Relaxed structures from a DFT study of gaseous BCl(NH2)2; name: diaminochloroborane

They can include metastable forms and fragments. An ion may have rearranged or come apart. Learned potentials proposed many of the starting structures.

The neutral form of BCl(NH2)2 (1 B, 1 Cl, 4 H and 2 N atoms, singlet), relaxed in ωB97X-D3(BJ):
8
pbc="F F F"
B 0.104 -0.234 -0.294
Cl 0.582 -1.307 -1.649
N 0.445 -0.635 1.012
H 0.221 -0.101 1.833
H 0.94 -1.49 1.19
N -0.587 0.952 -0.611
H -0.809 1.198 -1.559
H -0.896 1.616 0.077

The cation of BCl(NH2)2 (1 B, 1 Cl, 4 H and 2 N atoms, charge +1, doublet), relaxed in ωB97X-D3(BJ):
8
pbc="F F F"
B 0.144 -0.309 -0.381
Cl 0.63 -1.353 -1.664
N 0.408 -0.598 0.997
H 0.135 -0.005 1.775
H 0.901 -1.442 1.279
N -0.558 0.919 -0.601
H -0.803 1.233 -1.537
H -0.858 1.554 0.133
